Relaxed point defects in NaTaO3 (Pnma)

Each is one defect in a periodic cell, named by the atoms that it adds and removes. Nearby atoms may have rearranged, and its site needn't be the most stable one. Unless it was free, the lattice is the bulk crystal's, which may come from another functional.

One interstitial He atom (HeNa4O12Ta4), relaxed in r2SCAN with the lattice free:
21
Lattice="0.0164 0 5.5235 5.5569 0 0.0166 0 7.8268 0" pbc="T T T"
O 5.497 5.87 0.203
O 1.713 3.924 1.069
O 1.713 7.816 1.069
O 4.453 0.246 1.563
O 4.453 3.668 1.563
He 0.827 1.957 1.845
O 3.078 5.87 2.559
Ta 2.737 3.934 2.704
Na 5.446 5.87 2.747
Ta 2.737 7.806 2.704
O 2.752 1.957 2.934
Na 5.048 1.957 3.12
O 1.246 4.188 3.871
O 1.246 7.552 3.871
O 4.04 3.94 4.31
O 4.04 7.8 4.31
O 0.237 1.957 5.218
Na 2.734 1.957 5.441
Na 2.727 5.87 5.426
Ta 5.548 0.003 5.528
Ta 5.548 3.911 5.528
